Relaxed structures from a DFT study of In on Mo's site at the 1/2⟨111⟩ edge dislocation in Mo (Im-3m)

They can include metastable forms and reference structures, such as a clean host or a free molecule. Learned potentials proposed many of the starting structures, and made any amorphous part.

The defect in the dipole's cell (InMo608), relaxed in PBEsol with the first 427 atoms held:
609
Lattice="39.4671 0 0 0.48 30.9928 -2.5555 0 0 7.6665" pbc="T T T"
Mo 0.737 15.525 -1.279
Mo 3.352 15.666 -1.283
Mo 16.553 15.688 -1.271
Mo 5.978 15.79 -1.285
Mo 13.926 15.808 -1.269
Mo 8.623 15.868 -1.281
Mo 11.278 15.875 -1.274
Mo 29.684 19.533 -1.282
Mo 27.104 19.623 -1.289
Mo 32.266 19.604 -1.273
Mo 24.531 19.795 -1.278
Mo 34.839 19.768 -1.281
Mo 37.435 19.928 -1.289
Mo 21.933 19.953 -1.27
Mo 0.596 20.058 -1.292
Mo 19.305 20.083 -1.265
Mo 3.249 20.169 -1.292
Mo 16.651 20.191 -1.264
Mo 5.921 20.255 -1.288
Mo 8.605 20.305 -1.281
Mo 11.294 20.31 -1.274
Mo 13.979 20.27 -1.267
Mo 27.971 24.166 -1.327
Mo 25.057 24.304 -1.307
Mo 22.265 24.427 -1.293
Mo 37.087 24.398 -1.264
Mo 19.516 24.539 -1.283
Mo 39.84 24.508 -1.276
Mo 3.116 24.606 -1.279
Mo 16.776 24.633 -1.279
Mo 5.853 24.684 -1.278
Mo 8.585 24.732 -1.278
Mo 11.314 24.739 -1.277
Mo 14.043 24.704 -1.277
Mo 28.253 28.445 -1.284
Mo 31.094 28.434 -1.273
Mo 33.944 28.545 -1.273
Mo 25.401 28.574 -1.285
Mo 22.545 28.731 -1.287
Mo 36.798 28.696 -1.271
Mo 39.632 28.833 -1.274
Mo 19.711 28.874 -1.284
Mo 2.982 28.958 -1.275
Mo 16.897 29.002 -1.282
Mo 5.782 29.067 -1.276
Mo 8.563 29.141 -1.276
Mo 14.105 29.103 -1.283
Mo 11.332 29.156 -1.281
Mo 31.349 24.154 -1.236
Mo 34.287 24.279 -1.249
Mo 7.921 9.15 -0.061
Mo 0.536 0.027 -0.001
Mo 17.433 0.123 -0.001
Mo 3.369 0.162 -0.002
Mo 6.193 0.287 -0.003
Mo 14.602 0.259 -0.001
Mo 8.998 0.365 -0.001
Mo 11.792 0.355 -0.001
Mo 37.024 4.211 -0.005
Mo 0.342 4.321 -0.009
Mo 3.151 4.448 -0.015
Mo 6.005 4.602 -0.018
Mo 14.806 4.567 0.015
Mo 11.882 4.737 0
Mo 8.942 4.756 -0.001
Mo 36.887 8.604 0.007
Mo 39.581 8.703 0.005
Mo 2.783 8.817 0
Mo 5.402 8.957 -0.021
Mo 10.372 9.237 0.008
Mo 36.768 13.08 0.011
Mo 39.395 13.207 0.009
Mo 2.541 13.349 0.006
Mo 5.145 13.5 0.004
Mo 7.76 13.626 0.002
Mo 13.021 13.609 -0.001
Mo 10.391 13.67 0
Mo 34.056 17.456 -0.006
Mo 36.662 17.604 -0.008
Mo 39.271 17.75 -0.011
Mo 2.426 17.883 -0.013
Mo 18.353 17.864 0.012
Mo 5.066 17.995 -0.012
Mo 15.719 17.981 0.014
Mo 7.724 18.072 -0.007
Mo 10.396 18.096 0.002
Mo 13.065 18.064 0.01
Mo 28.889 21.777 -0.039
Mo 31.322 21.8 0.047
Mo 26.404 21.953 -0.046
Mo 33.816 21.99 0.031
Mo 23.836 22.123 -0.01
Mo 36.407 22.143 0.001
Mo 21.19 22.253 0.002
Mo 39.064 22.264 -0.007
Mo 2.286 22.367 -0.008
Mo 15.813 22.448 0.007
Mo 18.508 22.36 0.006
Mo 4.986 22.452 -0.007
Mo 7.693 22.509 -0.004
Mo 10.401 22.529 0.001
Mo 13.109 22.507 0.004
Mo 30.154 26.221 -0.002
Mo 27.205 26.314 -0.014
Mo 33.105 26.345 0.016
Mo 24.314 26.489 -0.017
Mo 35.979 26.508 0.014
Mo 21.483 26.634 -0.013
Mo 38.8 26.642 0.008
Mo 2.124 26.756 0.004
Mo 18.688 26.756 -0.007
Mo 4.898 26.854 0.002
Mo 7.657 26.924 0.001
Mo 10.407 26.95 0
Mo 13.156 26.926 -0.003
Mo 15.914 26.857 -0.004
Mo 32.944 30.681 0
Mo 35.763 30.797 -0.001
Mo 38.594 30.931 -0.001
Mo 12.836 9.119 0.058
Mo 4.847 6.682 1.25
Mo 7.726 6.818 1.226
Mo 26.007 24.257 1.242
Mo 36.157 2.006 1.274
Mo 38.969 2.127 1.272
Mo 2.33 2.26 1.269
Mo 5.179 2.408 1.269
Mo 8.033 2.543 1.271
Mo 13.721 2.477 1.281
Mo 10.875 2.571 1.279
Mo 36.044 6.367 1.277
Mo 38.785 6.46 1.275
Mo 2.066 6.567 1.267
Mo 14.068 6.742 1.31
Mo 11.056 6.852 1.3
Mo 35.934 10.801 1.29
Mo 38.594 10.906 1.29
Mo 1.764 11.03 1.288
Mo 4.369 11.178 1.281
Mo 6.945 11.353 1.271
Mo 12.107 11.42 1.286
Mo 9.524 11.462 1.274
Mo 35.846 15.293 1.283
Mo 38.463 15.43 1.279
Mo 1.608 15.573 1.275
Mo 4.225 15.71 1.271
Mo 6.857 15.822 1.271
Mo 14.804 15.772 1.287
Mo 9.509 15.879 1.276
Mo 12.163 15.86 1.284
Mo 30.546 19.54 1.279
Mo 27.963 19.579 1.267
Mo 25.39 19.734 1.272
Mo 33.125 19.651 1.282
Mo 35.701 19.825 1.271
Mo 22.803 19.905 1.283
Mo 20.184 20.042 1.288
Mo 38.308 19.973 1.265
Mo 1.477 20.097 1.264
Mo 4.138 20.201 1.263
Mo 14.872 20.248 1.29
Mo 17.538 20.157 1.291
Mo 6.814 20.276 1.27
Mo 9.502 20.311 1.276
Mo 12.19 20.302 1.284
Mo 29.027 24.149 1.255
Mo 32.351 24.185 1.327
Mo 35.228 24.321 1.302
Mo 23.188 24.387 1.257
Mo 38.007 24.436 1.286
Mo 1.288 24.542 1.279
Mo 20.43 24.503 1.27
Mo 4.029 24.635 1.277
Mo 17.689 24.604 1.276
Mo 6.765 24.704 1.276
Mo 9.495 24.739 1.278
Mo 12.223 24.732 1.278
Mo 14.953 24.684 1.278
Mo 29.2 28.429 1.274
Mo 26.354 28.522 1.272
Mo 32.042 28.46 1.282
Mo 34.896 28.595 1.284
Mo 23.495 28.68 1.269
Mo 37.745 28.743 1.284
Mo 20.653 28.828 1.27
Mo 1.106 28.876 1.282
Mo 3.917 28.997 1.28
Mo 17.833 28.961 1.272
Mo 6.712 29.097 1.28
Mo 12.255 29.145 1.275
Mo 15.033 29.074 1.272
Mo 9.486 29.154 1.278
Mo 37.95 4.246 2.55
Mo 1.275 4.361 2.545
Mo 4.096 4.495 2.539
Mo 6.971 4.659 2.537
Mo 6.254 9.014 2.521
Mo 8.748 9.203 2.507
Mo 34.926 17.504 2.549
Mo 37.531 17.654 2.547
Mo 0.676 17.796 2.544
Mo 3.303 17.923 2.542
Mo 5.95 18.025 2.544
Mo 29.695 21.763 2.547
Mo 27.233 21.879 2.495
Mo 24.703 22.072 2.538
Mo 0.491 22.3 2.548
Mo 3.185 22.398 2.547
Mo 5.887 22.475 2.549
Mo 25.269 26.432 2.539
Mo 22.421 26.589 2.541
Mo 19.617 26.718 2.547
Mo 1.48 0.072 2.554
Mo 4.312 0.206 2.554
Mo 15.544 0.216 2.554
Mo 7.13 0.321 2.553
Mo 12.727 0.331 2.556
Mo 9.93 0.373 2.554
Mo 35.176 4.148 2.552
Mo 12.871 4.684 2.567
Mo 9.923 4.78 2.555
Mo 37.787 8.635 2.562
Mo 1.008 8.739 2.56
Mo 3.665 8.86 2.552
Mo 13.665 9.045 2.599
Mo 11.18 9.222 2.593
Mo 37.646 13.12 2.566
Mo 0.801 13.253 2.564
Mo 3.409 13.399 2.561
Mo 6.015 13.547 2.559
Mo 13.892 13.569 2.553
Mo 8.635 13.652 2.557
Mo 11.269 13.661 2.556
Mo 32.312 17.377 2.552
Mo 19.227 17.82 2.566
Mo 16.6 17.945 2.569
Mo 13.952 18.041 2.567
Mo 8.614 18.086 2.55
Mo 11.287 18.092 2.56
Mo 32.148 21.854 2.614
Mo 34.668 22.046 2.574
Mo 22.076 22.214 2.556
Mo 37.289 22.186 2.553
Mo 19.405 22.326 2.561
Mo 16.712 22.421 2.562
Mo 8.596 22.52 2.553
Mo 11.304 22.526 2.557
Mo 14.012 22.491 2.56
Mo 31.135 26.246 2.554
Mo 28.195 26.261 2.554
Mo 34.071 26.401 2.572
Mo 36.924 26.555 2.568
Mo 39.732 26.682 2.562
Mo 3.05 26.791 2.558
Mo 16.837 26.826 2.55
Mo 5.819 26.882 2.557
Mo 8.574 26.938 2.556
Mo 11.323 26.948 2.554
Mo 14.074 26.907 2.552
Mo 33.881 30.716 2.556
Mo 36.706 30.841 2.555
Mo 39.539 30.976 2.555
Mo 34.292 1.935 3.829
Mo 37.092 2.045 3.829
Mo 0.443 2.17 3.827
Mo 3.277 2.308 3.824
Mo 14.674 2.425 3.839
Mo 6.132 2.458 3.825
Mo 8.98 2.568 3.826
Mo 11.822 2.555 3.837
Mo 36.957 6.397 3.832
Mo 0.233 6.494 3.828
Mo 2.987 6.605 3.816
Mo 5.788 6.724 3.801
Mo 8.73 6.847 3.791
Mo 36.823 10.834 3.845
Mo 39.476 10.945 3.845
Mo 2.636 11.076 3.842
Mo 5.231 11.236 3.833
Mo 7.805 11.399 3.826
Mo 12.967 11.376 3.841
Mo 10.387 11.468 3.835
Mo 34.094 15.213 3.839
Mo 36.719 15.337 3.837
Mo 39.334 15.478 3.833
Mo 2.48 15.62 3.828
Mo 15.679 15.732 3.841
Mo 5.101 15.752 3.825
Mo 7.739 15.848 3.828
Mo 13.045 15.837 3.841
Mo 10.394 15.881 3.835
Mo 28.822 19.548 3.825
Mo 31.406 19.565 3.838
Mo 26.245 19.673 3.825
Mo 33.982 19.707 3.835
Mo 23.668 19.852 3.836
Mo 36.566 19.879 3.825
Mo 21.06 19.999 3.843
Mo 39.184 20.016 3.82
Mo 2.362 20.134 3.819
Mo 18.423 20.121 3.846
Mo 5.028 20.23 3.821
Mo 15.762 20.221 3.846
Mo 7.709 20.293 3.827
Mo 10.398 20.313 3.834
Mo 13.085 20.288 3.841
Mo 30.25 24.149 3.846
Mo 26.979 24.205 3.786
Mo 24.119 24.346 3.808
Mo 21.346 24.466 3.824
Mo 38.925 24.473 3.838
Mo 2.202 24.575 3.833
Mo 18.602 24.572 3.83
Mo 4.942 24.661 3.832
Mo 7.675 24.72 3.832
Mo 10.405 24.741 3.833
Mo 13.133 24.72 3.833
Mo 15.864 24.66 3.832
Mo 30.148 28.426 3.835
Mo 27.305 28.478 3.828
Mo 32.991 28.498 3.837
Mo 24.448 28.627 3.825
Mo 35.848 28.646 3.84
Mo 21.598 28.781 3.825
Mo 38.689 28.789 3.839
Mo 2.045 28.918 3.836
Mo 18.771 28.919 3.827
Mo 4.851 29.034 3.835
Mo 15.964 29.04 3.828
Mo 7.638 29.122 3.835
Mo 13.179 29.128 3.829
Mo 10.409 29.159 3.832
Mo 12.106 6.833 3.881
Mo 33.33 24.232 3.87
Mo 36.161 24.359 3.853
Mo 2.425 0.117 5.11
Mo 5.254 0.248 5.109
Mo 16.488 0.17 5.109
Mo 8.065 0.348 5.109
Mo 13.663 0.298 5.111
Mo 10.86 0.369 5.109
Mo 36.099 4.179 5.106
Mo 38.878 4.283 5.103
Mo 2.211 4.403 5.099
Mo 5.047 4.546 5.093
Mo 13.843 4.626 5.127
Mo 7.948 4.712 5.099
Mo 10.895 4.772 5.108
Mo 38.685 8.668 5.117
Mo 1.898 8.776 5.114
Mo 4.54 8.907 5.101
Mo 7.095 9.082 5.061
Mo 9.574 9.234 5.087
Mo 35.888 13.042 5.121
Mo 38.521 13.163 5.121
Mo 1.672 13.3 5.119
Mo 4.277 13.45 5.115
Mo 14.762 13.523 5.107
Mo 6.886 13.59 5.114
Mo 12.146 13.64 5.111
Mo 9.513 13.667 5.112
Mo 33.185 17.413 5.106
Mo 35.794 17.554 5.105
Mo 38.4 17.703 5.101
Mo 1.55 17.84 5.099
Mo 17.478 17.906 5.124
Mo 4.184 17.96 5.098
Mo 14.837 18.013 5.123
Mo 6.836 18.051 5.101
Mo 9.504 18.094 5.109
Mo 12.177 18.081 5.118
Mo 28.059 21.819 5.053
Mo 30.495 21.768 5.135
Mo 25.558 22.018 5.081
Mo 35.532 22.096 5.119
Mo 22.958 22.17 5.108
Mo 38.174 22.226 5.106
Mo 1.388 22.334 5.103
Mo 20.299 22.291 5.116
Mo 4.085 22.426 5.103
Mo 17.611 22.392 5.118
Mo 6.79 22.494 5.105
Mo 9.499 22.527 5.11
Mo 12.207 22.519 5.113
Mo 14.913 22.471 5.117
Mo 29.181 26.228 5.112
Mo 32.129 26.291 5.121
Mo 26.233 26.372 5.093
Mo 23.365 26.541 5.095
Mo 35.029 26.457 5.126
Mo 37.864 26.6 5.121
Mo 1.196 26.72 5.116
Mo 20.548 26.677 5.101
Mo 3.974 26.824 5.113
Mo 17.761 26.792 5.105
Mo 6.739 26.905 5.112
Mo 9.491 26.947 5.111
Mo 12.239 26.94 5.108
Mo 14.993 26.884 5.107
Mo 32.009 30.654 5.112
Mo 34.821 30.755 5.111
Mo 37.65 30.886 5.111
Mo 12.011 9.179 5.168
Mo 32.975 21.922 5.159
Mo 6.746 6.771 6.35
Mo 35.223 1.969 6.385
Mo 38.03 2.085 6.383
Mo 1.385 2.214 6.382
Mo 4.227 2.357 6.38
Mo 15.628 2.372 6.396
Mo 7.084 2.505 6.384
Mo 12.77 2.521 6.391
Mo 9.927 2.575 6.386
Mo 37.871 6.428 6.387
Mo 1.149 6.53 6.381
Mo 3.913 6.644 6.367
Mo 13.098 6.794 6.433
Mo 9.837 6.851 6.375
Mo 37.71 10.868 6.401
Mo 0.888 10.987 6.401
Mo 3.505 11.125 6.396
Mo 6.089 11.297 6.385
Mo 13.826 11.325 6.396
Mo 8.665 11.438 6.381
Mo 11.248 11.452 6.396
Mo 34.971 15.251 6.394
Mo 37.592 15.383 6.391
Mo 19.164 15.55 -1.275
Mo 26.008 4.082 0.008
Mo 28.747 4.056 -0.001
Mo 31.504 4.06 -0.001
Mo 34.255 4.12 -0.004
Mo 23.232 4.163 0.009
Mo 20.456 4.279 0.007
Mo 17.652 4.409 0.012
Mo 28.778 8.474 0.014
Mo 31.481 8.482 -0.001
Mo 34.187 8.527 0.006
Mo 23.37 8.579 -0.034
Mo 20.661 8.674 -0.001
Mo 17.994 8.785 -0.005
Mo 15.364 8.926 0.018
Mo 28.781 12.905 -0.008
Mo 31.461 12.919 0.005
Mo 26.126 12.969 -0.009
Mo 34.122 12.977 0.009
Mo 23.468 13.064 -0.013
Mo 20.842 13.182 -0.013
Mo 18.231 13.321 -0.009
Mo 15.63 13.475 -0.004
Mo 28.803 17.34 -0.001
Mo 26.178 17.435 -0.001
Mo 31.437 17.351 -0.003
Mo 23.573 17.577 0.003
Mo 20.967 17.732 0.007
Mo 30.148 30.624 0
Mo 27.349 30.666 -0.002
Mo 24.532 30.779 0.001
Mo 21.696 30.923 -0.002
Mo 26.097 8.505 0.06
Mo 27.825 1.845 1.277
Mo 30.59 1.846 1.275
Mo 25.04 1.925 1.282
Mo 33.365 1.903 1.274
Mo 22.235 2.028 1.285
Mo 19.419 2.169 1.285
Mo 16.577 2.317 1.284
Mo 25.121 6.3 1.279
Mo 27.864 6.26 1.274
Mo 30.583 6.26 1.275
Mo 33.312 6.298 1.277
Mo 22.372 6.389 1.282
Mo 19.64 6.494 1.285
Mo 16.884 6.612 1.296
Mo 27.893 10.707 1.267
Mo 30.575 10.692 1.275
Mo 33.26 10.727 1.285
Mo 25.2 10.769 1.263
Mo 22.523 10.851 1.265
Mo 19.883 10.958 1.266
Mo 17.266 11.094 1.27
Mo 14.68 11.265 1.281
Mo 27.914 15.15 1.268
Mo 30.565 15.124 1.276
Mo 25.268 15.227 1.267
Mo 33.216 15.182 1.283
Mo 22.643 15.365 1.271
Mo 20.034 15.5 1.277
Mo 17.423 15.644 1.284
Mo 29.679 8.472 2.547
Mo 21.557 8.64 2.532
Mo 24.225 8.554 2.484
Mo 27.011 12.947 2.54
Mo 24.346 13.03 2.535
Mo 21.722 13.131 2.543
Mo 19.099 13.275 2.544
Mo 18.377 0.074 2.554
Mo 29.67 4.047 2.555
Mo 24.153 4.134 2.555
Mo 26.923 4.063 2.553
Mo 32.419 4.077 2.553
Mo 21.392 4.247 2.564
Mo 18.587 4.361 2.565
Mo 15.761 4.51 2.571
Mo 26.955 8.494 2.576
Mo 32.382 8.493 2.56
Mo 35.092 8.55 2.56
Mo 18.879 8.746 2.553
Mo 16.234 8.875 2.561
Mo 29.678 12.908 2.554
Mo 32.35 12.932 2.561
Mo 35.007 13.009 2.566
Mo 16.497 13.422 2.551
Mo 29.683 17.335 2.554
Mo 27.052 17.392 2.554
Mo 24.442 17.529 2.558
Mo 21.839 17.679 2.56
Mo 28.283 30.643 2.554
Mo 31.075 30.636 2.556
Mo 25.473 30.738 2.554
Mo 22.641 30.874 2.555
Mo 28.743 1.843 3.833
Mo 25.971 1.894 3.836
Mo 31.514 1.858 3.829
Mo 23.174 1.993 3.838
Mo 20.358 2.122 3.84
Mo 17.528 2.267 3.84
Mo 26.06 6.23 3.799
Mo 28.773 6.254 3.827
Mo 31.491 6.269 3.834
Mo 34.223 6.317 3.832
Mo 23.307 6.378 3.841
Mo 20.547 6.452 3.831
Mo 17.807 6.573 3.847
Mo 28.79 10.698 3.824
Mo 31.47 10.697 3.837
Mo 34.154 10.749 3.841
Mo 23.425 10.801 3.822
Mo 26.115 10.793 3.785
Mo 20.759 10.927 3.815
Mo 18.135 11.044 3.825
Mo 15.537 11.205 3.83
Mo 28.794 15.126 3.827
Mo 31.45 15.136 3.834
Mo 26.146 15.194 3.822
Mo 23.516 15.315 3.824
Mo 20.902 15.456 3.831
Mo 18.294 15.596 3.837
Mo 15.013 6.693 3.859
Mo 19.325 0.027 5.108
Mo 25.082 4.097 5.114
Mo 27.844 4.05 5.117
Mo 30.585 4.051 5.11
Mo 33.338 4.096 5.108
Mo 22.305 4.2 5.111
Mo 19.524 4.32 5.119
Mo 16.708 4.457 5.125
In 25.163 8.526 5.106
Mo 27.95 8.481 5.117
Mo 30.586 8.474 5.113
Mo 33.293 8.508 5.114
Mo 22.38 8.612 5.093
Mo 35.986 8.576 5.118
Mo 19.762 8.708 5.103
Mo 17.103 8.828 5.113
Mo 14.513 8.982 5.138
Mo 27.901 12.928 5.106
Mo 30.569 12.909 5.113
Mo 25.234 13.005 5.096
Mo 33.237 12.952 5.119
Mo 22.587 13.106 5.092
Mo 19.97 13.227 5.099
Mo 17.363 13.372 5.104
Mo 30.558 17.334 5.11
Mo 27.926 17.361 5.109
Mo 25.309 17.477 5.112
Mo 22.705 17.63 5.116
Mo 20.099 17.773 5.119
Mo 29.214 30.631 5.112
Mo 26.411 30.696 5.109
Mo 23.586 30.826 5.111
Mo 20.747 30.968 5.11
Mo 29.67 1.838 6.387
Mo 26.898 1.868 6.391
Mo 32.437 1.879 6.385
Mo 24.11 1.957 6.393
Mo 21.303 2.079 6.394
Mo 18.474 2.216 6.396
Mo 29.681 6.25 6.393
Mo 24.183 6.276 6.427
Mo 26.936 6.288 6.383
Mo 32.401 6.282 6.386
Mo 35.136 6.34 6.389
Mo 21.46 6.422 6.395
Mo 18.725 6.533 6.395
Mo 15.953 6.652 6.412
Mo 26.978 10.7 6.372
Mo 29.683 10.698 6.391
Mo 32.365 10.708 6.391
Mo 24.286 10.843 6.405
Mo 35.047 10.775 6.4
Mo 21.637 10.886 6.378
Mo 19.008 11 6.375
Mo 16.4 11.147 6.385
Mo 29.682 15.123 6.384
Mo 27.029 15.166 6.379
Mo 32.334 15.155 6.392
Mo 24.392 15.27 6.379
Mo 21.775 15.404 6.384

The defect in the perfect supercell (InMo215), relaxed in PBEsol with the first 40 atoms held:
216
Lattice="21.6841 0 0 10.8421 19.9182 3.8332 0 0 7.6665" pbc="T T T"
Mo 13.553 0 0
Mo 14.456 0 2.556
Mo 14.456 8.853 2.556
Mo 9.035 13.279 2.556
Mo 11.746 13.279 2.556
Mo 14.456 13.279 2.556
Mo 17.167 13.279 2.556
Mo 13.553 2.213 3.833
Mo 13.553 6.639 3.833
Mo 13.553 11.066 3.833
Mo 21.684 15.492 3.833
Mo 24.395 15.492 3.833
Mo 27.105 15.492 3.833
Mo 12.649 0 5.111
Mo 12.649 8.853 5.111
Mo 9.939 13.279 5.111
Mo 12.649 13.279 5.111
Mo 15.36 13.279 5.111
Mo 18.07 13.279 5.111
Mo 23.491 17.705 5.111
Mo 26.202 17.705 5.111
Mo 11.746 11.066 6.389
Mo 14.456 11.066 6.389
Mo 19.877 15.492 6.389
Mo 22.588 15.492 6.389
Mo 25.298 15.492 6.389
Mo 28.009 15.492 6.389
Mo 13.553 8.853 7.667
Mo 10.842 13.279 7.667
Mo 13.553 13.279 7.667
Mo 16.263 13.279 7.667
Mo 24.395 17.705 7.667
Mo 12.649 11.066 8.944
Mo 15.36 11.066 8.944
Mo 20.781 15.492 8.944
Mo 23.491 15.492 8.944
Mo 26.202 15.492 8.944
Mo 28.912 15.492 8.944
Mo 22.588 17.705 10.222
Mo 25.298 17.705 10.222
Mo 10.844 -0.001 0.001
Mo 16.262 0 0
Mo 1.782 2.146 1.316
Mo 4.51 2.225 1.273
Mo 7.239 2.201 1.285
Mo 9.94 2.214 1.276
Mo 12.652 2.211 1.279
Mo 15.357 2.212 1.279
Mo 18.068 2.213 1.276
Mo 20.768 2.206 1.282
Mo 7.239 6.648 1.285
Mo 12.652 6.641 1.279
Mo 15.357 6.641 1.279
Mo 20.768 6.646 1.282
Mo 23.466 6.703 1.314
Mo 22.595 4.426 2.53
Mo 6.32 0.004 2.556
Mo 11.745 0 2.554
Mo 17.164 -0.002 2.556
Mo 3.65 4.425 2.625
Mo 6.332 4.428 2.571
Mo 9.038 4.425 2.555
Mo 11.748 4.426 2.557
Mo 14.454 4.426 2.556
Mo 17.166 4.427 2.554
Mo 19.87 4.428 2.562
Mo 6.321 8.849 2.554
Mo 9.039 8.856 2.558
Mo 11.747 8.853 2.555
Mo 17.165 8.855 2.556
Mo 19.875 8.858 2.554
Mo 22.582 8.864 2.559
Mo 25.305 8.863 2.561
Mo 22.587 13.28 2.556
Mo 28.009 13.279 2.557
Mo 2.71 2.196 3.835
Mo 5.435 2.204 3.833
Mo 8.135 2.211 3.833
Mo 10.845 2.212 3.834
Mo 16.261 2.213 3.834
Mo 18.97 2.211 3.835
Mo 21.672 2.205 3.837
Mo 5.434 6.647 3.831
Mo 8.136 6.642 3.833
Mo 10.844 6.64 3.833
Mo 16.26 6.64 3.833
Mo 18.97 6.642 3.835
Mo 21.671 6.649 3.836
Mo 24.396 6.657 3.834
Mo 8.133 11.067 3.833
Mo 10.844 11.066 3.834
Mo 16.261 11.066 3.833
Mo 18.973 11.068 3.834
Mo 21.679 11.076 3.837
Mo 24.394 11.066 3.833
Mo 27.109 11.075 3.831
Mo 10.842 15.49 3.834
Mo 13.554 15.491 3.834
Mo 16.264 15.49 3.835
Mo 18.974 15.492 3.835
Mo 29.816 15.492 3.832
Mo 13.553 19.901 3.835
Mo 16.27 19.908 3.841
Mo 18.976 19.916 3.834
Mo 29.814 19.916 3.833
Mo 23.456 4.428 5.044
Mo 9.941 -0.002 5.111
Mo 15.359 0 5.112
Mo 20.785 0.004 5.114
Mo 4.511 4.427 5.139
Mo 7.236 4.425 5.106
Mo 9.939 4.426 5.114
Mo 12.652 4.426 5.111
Mo 15.358 4.426 5.11
Mo 18.068 4.428 5.113
Mo 20.774 4.425 5.097
Mo 20.785 8.849 5.112
Mo 7.231 8.856 5.112
Mo 9.942 8.855 5.111
Mo 15.36 8.853 5.113
Mo 18.066 8.858 5.108
Mo 23.483 8.864 5.105
Mo 26.208 8.864 5.109
Mo 7.23 13.281 5.112
Mo 20.78 13.279 5.11
Mo 23.493 13.284 5.111
Mo 26.202 13.281 5.111
Mo 9.938 17.703 5.113
Mo 12.649 17.703 5.113
Mo 15.362 17.701 5.11
Mo 18.075 17.702 5.111
Mo 20.782 17.703 5.111
Mo 28.91 17.703 5.112
Mo 3.639 2.15 6.354
Mo 6.338 2.206 6.386
Mo 9.038 2.212 6.39
Mo 11.749 2.212 6.388
Mo 14.454 2.211 6.388
Mo 17.165 2.214 6.391
Mo 19.867 2.205 6.383
Mo 22.596 2.223 6.398
Mo 6.338 6.647 6.386
Mo 9.038 6.64 6.391
Mo 11.749 6.641 6.388
Mo 14.453 6.642 6.388
Mo 17.165 6.639 6.391
Mo 22.596 6.628 6.395
Mo 19.866 6.652 6.383
Mo 25.324 6.706 6.353
Mo 6.325 11.068 6.388
Mo 9.037 11.068 6.388
Mo 17.166 11.068 6.389
Mo 19.872 11.069 6.39
Mo 22.585 11.07 6.39
Mo 25.298 11.068 6.388
Mo 9.033 15.49 6.388
Mo 11.745 15.49 6.39
Mo 14.454 15.487 6.389
Mo 17.167 15.493 6.39
Mo 11.74 19.907 6.393
Mo 14.465 19.907 6.396
Mo 19.881 19.913 6.393
Mo 30.717 19.915 6.389
In 2.711 4.426 7.668
Mo 5.504 4.426 7.676
Mo 8.144 4.426 7.67
Mo 10.851 4.426 7.667
Mo 13.553 4.426 7.667
Mo 16.255 4.427 7.667
Mo 18.962 4.427 7.664
Mo 21.602 4.427 7.659
Mo 5.429 8.862 7.672
Mo 8.134 8.855 7.668
Mo 10.844 8.853 7.667
Mo 16.262 8.854 7.666
Mo 18.971 8.855 7.666
Mo 21.677 8.863 7.66
Mo 24.394 8.87 7.666
Mo 8.132 13.279 7.668
Mo 18.974 13.279 7.665
Mo 21.684 13.281 7.665
Mo 24.394 13.28 7.666
Mo 27.106 13.281 7.666
Mo 10.838 17.696 7.67
Mo 13.553 17.705 7.667
Mo 16.268 17.695 7.664
Mo 18.975 17.703 7.667
Mo 21.686 17.705 7.667
Mo 27.104 17.705 7.666
Mo 29.814 17.704 7.668
Mo 4.51 6.63 8.938
Mo 9.941 6.639 8.943
Mo 18.068 6.641 8.944
Mo 7.232 11.069 8.944
Mo 9.941 11.067 8.945
Mo 18.068 11.068 8.945
Mo 20.78 11.068 8.946
Mo 23.49 11.068 8.945
Mo 26.204 11.07 8.944
Mo 9.939 15.492 8.944
Mo 12.65 15.487 8.947
Mo 15.361 15.491 8.945
Mo 18.072 15.489 8.946
Mo 12.643 19.908 8.94
Mo 15.365 19.907 8.942
Mo 18.072 19.913 8.947
Mo 28.909 19.915 8.943
Mo 19.875 13.282 10.22
Mo 25.297 13.284 10.22
Mo 11.744 17.701 10.224
Mo 14.457 17.703 10.222
Mo 17.167 17.703 10.221
Mo 19.88 17.703 10.221
Mo 28.007 17.704 10.222
Mo 30.715 17.701 10.223
Mo 32.518 19.909 11.496
